Relaxed structures from a DFT study of SiH4 adsorbed on bare Ni(100)

They can include metastable forms and reference structures, such as a clean host or a free molecule. Learned potentials proposed many of the starting structures, and made any amorphous part.

A slab (H4Ni64Si, net moment 46 μB), relaxed in r2SCAN+rVV10 with the first 32 atoms held:
69
Lattice="9.8011 0 0 0 9.8011 0 0 0 22" pbc="T T F"
Ni 1.225 1.225 5
Ni 3.675 1.225 5
Ni 6.126 1.225 5
Ni 8.576 1.225 5
Ni 1.225 3.675 5
Ni 3.675 3.675 5
Ni 6.126 3.675 5
Ni 8.576 3.675 5
Ni 1.225 6.126 5
Ni 3.675 6.126 5
Ni 6.126 6.126 5
Ni 8.576 6.126 5
Ni 1.225 8.576 5
Ni 3.675 8.576 5
Ni 6.126 8.576 5
Ni 8.576 8.576 5
Ni 0 0 6.733
Ni 2.45 0 6.733
Ni 4.901 0 6.733
Ni 7.351 0 6.733
Ni 0 2.45 6.733
Ni 2.45 2.45 6.733
Ni 4.901 2.45 6.733
Ni 7.351 2.45 6.733
Ni 0 4.901 6.733
Ni 2.45 4.901 6.733
Ni 4.901 4.901 6.733
Ni 7.351 4.901 6.733
Ni 0 7.351 6.733
Ni 2.45 7.351 6.733
Ni 4.901 7.351 6.733
Ni 7.351 7.351 6.733
Ni 3.667 3.667 8.444
Ni 1.23 1.23 8.524
Ni 3.677 1.216 8.498
Ni 6.119 1.238 8.499
Ni 8.57 1.226 8.506
Ni 1.216 3.677 8.498
Ni 6.135 3.68 8.491
Ni 8.577 3.672 8.481
Ni 1.238 6.119 8.499
Ni 3.68 6.135 8.492
Ni 6.119 6.119 8.491
Ni 8.572 6.133 8.47
Ni 1.226 8.571 8.507
Ni 3.672 8.577 8.481
Ni 6.133 8.572 8.47
Ni 8.578 8.578 8.486
Ni 7.342 0.002 10.177
Ni 2.465 2.465 10.179
Ni 4.896 2.456 10.177
Ni 7.346 2.46 10.165
Ni 9.786 2.461 10.165
Ni 2.456 4.896 10.177
Ni 4.854 4.854 10.224
Ni 7.378 4.894 10.242
Ni 9.798 4.91 10.172
Ni 0.002 7.342 10.177
Ni 2.46 7.346 10.165
Ni 4.893 7.378 10.243
Ni 2.461 9.786 10.165
Ni 4.91 9.799 10.172
Ni 9.791 9.791 10.166
Ni 7.358 7.359 10.306
H 8.631 6.145 10.788
H 6.145 8.633 10.788
H 3.693 3.693 10.859
Si 6.038 6.038 11.63
H 6.093 6.093 13.123

A slab (H4Ni64Si, net moment 45.6 μB), relaxed in r2SCAN+rVV10 with the first 32 atoms held:
69
Lattice="9.8011 0 0 0 9.8011 0 0 0 22" pbc="T T F"
Ni 1.225 1.225 5
Ni 3.675 1.225 5
Ni 6.126 1.225 5
Ni 8.576 1.225 5
Ni 1.225 3.675 5
Ni 3.675 3.675 5
Ni 6.126 3.675 5
Ni 8.576 3.675 5
Ni 1.225 6.126 5
Ni 3.675 6.126 5
Ni 6.126 6.126 5
Ni 8.576 6.126 5
Ni 1.225 8.576 5
Ni 3.675 8.576 5
Ni 6.126 8.576 5
Ni 8.576 8.576 5
Ni 0 0 6.733
Ni 2.45 0 6.733
Ni 4.901 0 6.733
Ni 7.351 0 6.733
Ni 0 2.45 6.733
Ni 2.45 2.45 6.733
Ni 4.901 2.45 6.733
Ni 7.351 2.45 6.733
Ni 0 4.901 6.733
Ni 2.45 4.901 6.733
Ni 4.901 4.901 6.733
Ni 7.351 4.901 6.733
Ni 0 7.351 6.733
Ni 2.45 7.351 6.733
Ni 4.901 7.351 6.733
Ni 7.351 7.351 6.733
Ni 1.227 1.222 8.503
Ni 3.674 1.225 8.485
Ni 6.121 1.22 8.466
Ni 8.584 1.229 8.48
Ni 1.226 3.675 8.518
Ni 3.68 3.676 8.503
Ni 6.125 3.675 8.478
Ni 8.571 3.675 8.506
Ni 1.227 6.129 8.503
Ni 3.674 6.126 8.485
Ni 6.121 6.131 8.466
Ni 8.584 6.122 8.48
Ni 1.22 8.576 8.488
Ni 3.687 8.576 8.48
Ni 6.127 8.576 8.48
Ni 8.569 8.576 8.506
Ni 7.37 0.036 10.233
Ni 2.465 2.441 10.164
Ni 9.791 2.439 10.164
Ni 4.907 2.451 10.172
Ni 7.336 2.453 10.166
Ni 2.465 4.91 10.164
Ni 4.908 4.901 10.172
Ni 7.336 4.897 10.166
Ni 9.792 4.912 10.163
Ni 7.37 7.315 10.233
Ni 0 7.355 10.162
Ni 2.453 7.359 10.174
Ni 0 9.797 10.162
Ni 2.453 9.793 10.174
Ni 4.891 0.011 10.304
Ni 4.891 7.341 10.304
H 6.093 1.294 10.779
H 6.093 6.058 10.779
H 3.628 8.577 10.782
Si 6.227 8.576 11.645
H 6.183 8.576 13.138

A slab (H4Ni64Si, net moment 46.8 μB), relaxed in r2SCAN+rVV10 with the first 32 atoms held:
69
Lattice="9.8011 0 0 0 9.8011 0 0 0 22" pbc="T T F"
Ni 1.225 1.225 5
Ni 3.675 1.225 5
Ni 6.126 1.225 5
Ni 8.576 1.225 5
Ni 1.225 3.675 5
Ni 3.675 3.675 5
Ni 6.126 3.675 5
Ni 8.576 3.675 5
Ni 1.225 6.126 5
Ni 3.675 6.126 5
Ni 6.126 6.126 5
Ni 8.576 6.126 5
Ni 1.225 8.576 5
Ni 3.675 8.576 5
Ni 6.126 8.576 5
Ni 8.576 8.576 5
Ni 0 0 6.733
Ni 2.45 0 6.733
Ni 4.901 0 6.733
Ni 7.351 0 6.733
Ni 0 2.45 6.733
Ni 2.45 2.45 6.733
Ni 4.901 2.45 6.733
Ni 7.351 2.45 6.733
Ni 0 4.901 6.733
Ni 2.45 4.901 6.733
Ni 4.901 4.901 6.733
Ni 7.351 4.901 6.733
Ni 0 7.351 6.733
Ni 2.45 7.351 6.733
Ni 4.901 7.351 6.733
Ni 7.351 7.351 6.733
Ni 1.227 1.228 8.502
Ni 3.675 1.241 8.486
Ni 6.124 1.228 8.502
Ni 8.576 1.221 8.495
Ni 1.226 3.681 8.494
Ni 3.675 3.681 8.499
Ni 6.125 3.681 8.494
Ni 8.576 3.667 8.489
Ni 1.233 6.125 8.503
Ni 3.675 6.104 8.502
Ni 6.118 6.126 8.503
Ni 8.576 6.134 8.49
Ni 1.223 8.575 8.49
Ni 3.675 8.576 8.455
Ni 6.128 8.575 8.49
Ni 8.576 8.574 8.493
Ni 0.001 2.449 10.158
Ni 2.452 2.443 10.166
Ni 4.898 2.443 10.166
Ni 7.35 2.449 10.158
Ni 7.378 4.905 10.169
Ni 9.775 4.905 10.169
Ni 0 7.354 10.16
Ni 2.466 7.371 10.228
Ni 4.884 7.371 10.228
Ni 7.35 7.354 10.16
Ni 0.004 9.795 10.163
Ni 2.462 9.799 10.172
Ni 4.89 9.8 10.172
Ni 7.348 9.795 10.163
Ni 2.354 4.867 10.282
Ni 4.996 4.867 10.282
H 3.675 8.651 10.788
Si 3.676 5.954 11.667
H 2.389 4.704 11.793
H 4.96 4.7 11.793
H 3.677 6.236 13.126

A slab (H4Ni64Si, net moment 37.9 μB), relaxed in rev-vdW-DF2 with the first 32 atoms held:
69
Lattice="9.8913 0 0 0 9.8913 0 0 0 22.2024" pbc="T T F"
Ni 1.236 1.236 5.046
Ni 3.709 1.236 5.046
Ni 6.182 1.236 5.046
Ni 8.655 1.236 5.046
Ni 1.236 3.709 5.046
Ni 3.709 3.709 5.046
Ni 6.182 3.709 5.046
Ni 8.655 3.709 5.046
Ni 1.236 6.182 5.046
Ni 3.709 6.182 5.046
Ni 6.182 6.182 5.046
Ni 8.655 6.182 5.046
Ni 1.236 8.655 5.046
Ni 3.709 8.655 5.046
Ni 6.182 8.655 5.046
Ni 8.655 8.655 5.046
Ni 0 0 6.795
Ni 2.473 0 6.795
Ni 4.946 0 6.795
Ni 7.419 0 6.795
Ni 0 2.473 6.795
Ni 2.473 2.473 6.795
Ni 4.946 2.473 6.795
Ni 7.419 2.473 6.795
Ni 0 4.946 6.795
Ni 2.473 4.946 6.795
Ni 4.946 4.946 6.795
Ni 7.419 4.946 6.795
Ni 0 7.419 6.795
Ni 2.473 7.419 6.795
Ni 4.946 7.419 6.795
Ni 7.419 7.419 6.795
Ni 3.703 3.703 8.521
Ni 8.648 6.189 8.546
Ni 6.189 8.648 8.546
Ni 1.24 1.24 8.574
Ni 3.712 1.226 8.563
Ni 6.177 1.248 8.56
Ni 8.65 1.235 8.569
Ni 1.226 3.712 8.563
Ni 6.192 3.715 8.564
Ni 8.654 3.705 8.556
Ni 1.248 6.177 8.561
Ni 3.715 6.192 8.565
Ni 6.175 6.175 8.563
Ni 1.235 8.65 8.569
Ni 3.705 8.655 8.556
Ni 8.656 8.656 8.561
Ni 4.951 0.005 10.267
Ni 7.414 0.011 10.273
Ni 2.479 2.479 10.274
Ni 4.938 2.472 10.27
Ni 7.416 2.475 10.256
Ni 9.884 2.476 10.257
Ni 2.472 4.938 10.27
Ni 4.899 4.899 10.31
Ni 7.445 4.933 10.335
Ni 0.005 4.951 10.267
Ni 0.01 7.415 10.272
Ni 2.475 7.416 10.257
Ni 4.933 7.445 10.335
Ni 2.476 9.884 10.257
Ni 9.889 9.889 10.256
Ni 7.429 7.43 10.396
H 8.719 6.212 10.841
H 6.212 8.72 10.841
H 3.707 3.707 10.9
Si 6.1 6.1 11.714
H 6.142 6.142 13.217

A slab (H4Ni64Si, net moment 36.9 μB), relaxed in vdW-DF2 with the first 32 atoms held:
69
Lattice="10.2343 0 0 0 10.2343 0 0 0 22.9724" pbc="T T F"
Ni 1.279 1.279 5.221
Ni 3.837 1.279 5.221
Ni 6.397 1.279 5.221
Ni 8.955 1.279 5.221
Ni 1.279 3.837 5.221
Ni 3.837 3.837 5.221
Ni 6.397 3.837 5.221
Ni 8.955 3.837 5.221
Ni 1.279 6.397 5.221
Ni 3.837 6.397 5.221
Ni 6.397 6.397 5.221
Ni 8.955 6.397 5.221
Ni 1.279 8.955 5.221
Ni 3.837 8.955 5.221
Ni 6.397 8.955 5.221
Ni 8.955 8.955 5.221
Ni 0 0 7.031
Ni 2.558 0 7.031
Ni 5.118 0 7.031
Ni 7.676 0 7.031
Ni 0 2.558 7.031
Ni 2.558 2.558 7.031
Ni 5.118 2.558 7.031
Ni 7.676 2.558 7.031
Ni 0 5.118 7.031
Ni 2.558 5.118 7.031
Ni 5.118 5.118 7.031
Ni 7.676 5.118 7.031
Ni 0 7.676 7.031
Ni 2.558 7.676 7.031
Ni 5.118 7.676 7.031
Ni 7.676 7.676 7.031
Ni 3.834 3.834 8.803
Ni 6.402 3.839 8.849
Ni 3.839 6.403 8.849
Ni 1.286 1.286 8.875
Ni 3.842 1.269 8.858
Ni 6.389 1.288 8.865
Ni 8.953 1.277 8.866
Ni 1.269 3.842 8.858
Ni 8.963 3.84 8.859
Ni 1.288 6.389 8.866
Ni 6.387 6.387 8.851
Ni 8.957 6.4 8.857
Ni 1.277 8.953 8.866
Ni 3.839 8.964 8.859
Ni 6.399 8.957 8.857
Ni 8.959 8.959 8.867
Ni 2.564 -0.001 10.602
Ni -0.001 2.564 10.602
Ni 2.57 2.57 10.621
Ni 5.097 2.58 10.618
Ni 7.684 2.577 10.596
Ni 2.579 5.097 10.618
Ni 2.576 7.684 10.596
Ni 10.232 10.232 10.604
Ni 5.124 0 10.656
Ni 7.671 0.006 10.657
Ni -0.001 5.124 10.656
Ni 5.074 5.074 10.703
Ni 7.682 5.091 10.655
Ni 0.005 7.671 10.657
Ni 5.091 7.682 10.655
Ni 7.688 7.689 10.655
H 3.846 3.846 11.266
H 6.396 0.108 11.677
H 0.107 6.397 11.676
Si 6.387 6.387 12.037
H 6.412 6.412 13.532

A slab (H4Ni64Si, net moment 40.2 μB), relaxed in RPBE with the first 32 atoms held:
69
Lattice="10.0491 0 0 0 10.0491 0 0 0 22.5566" pbc="T T F"
Ni 1.256 1.256 5.127
Ni 3.768 1.256 5.127
Ni 6.281 1.256 5.127
Ni 8.793 1.256 5.127
Ni 1.256 3.768 5.127
Ni 3.768 3.768 5.127
Ni 6.281 3.768 5.127
Ni 8.793 3.768 5.127
Ni 1.256 6.281 5.127
Ni 3.768 6.281 5.127
Ni 6.281 6.281 5.127
Ni 8.793 6.281 5.127
Ni 1.256 8.793 5.127
Ni 3.768 8.793 5.127
Ni 6.281 8.793 5.127
Ni 8.793 8.793 5.127
Ni 0 0 6.903
Ni 2.512 0 6.903
Ni 5.025 0 6.903
Ni 7.537 0 6.903
Ni 0 2.512 6.903
Ni 2.512 2.512 6.903
Ni 5.025 2.512 6.903
Ni 7.537 2.512 6.903
Ni 0 5.025 6.903
Ni 2.512 5.025 6.903
Ni 5.025 5.025 6.903
Ni 7.537 5.025 6.903
Ni 0 7.537 6.903
Ni 2.512 7.537 6.903
Ni 5.025 7.537 6.903
Ni 7.537 7.537 6.903
Ni 3.772 1.245 8.7
Ni 1.26 1.26 8.714
Ni 6.274 1.27 8.698
Ni 8.787 1.254 8.708
Ni 1.245 3.772 8.7
Ni 3.763 3.763 8.654
Ni 6.292 3.776 8.701
Ni 8.792 3.765 8.693
Ni 1.27 6.274 8.698
Ni 3.776 6.292 8.702
Ni 6.273 6.273 8.698
Ni 8.785 6.288 8.683
Ni 1.254 8.787 8.708
Ni 3.765 8.792 8.694
Ni 6.288 8.785 8.683
Ni 8.794 8.794 8.697
Ni 5.033 0.003 10.422
Ni 7.528 0.007 10.428
Ni 2.522 2.522 10.428
Ni 5.013 2.517 10.425
Ni 7.534 2.514 10.41
Ni 10.04 2.517 10.411
Ni 0.003 5.033 10.422
Ni 2.516 5.013 10.425
Ni 0.006 7.528 10.428
Ni 2.514 7.534 10.411
Ni 2.517 10.041 10.411
Ni 10.045 10.045 10.411
Ni 4.978 4.978 10.48
Ni 7.564 5.016 10.502
Ni 5.016 7.564 10.503
Ni 7.545 7.546 10.568
H 3.767 3.767 11.042
H 8.844 6.308 10.979
H 6.307 8.846 10.98
Si 6.197 6.197 11.88
H 6.242 6.242 13.389
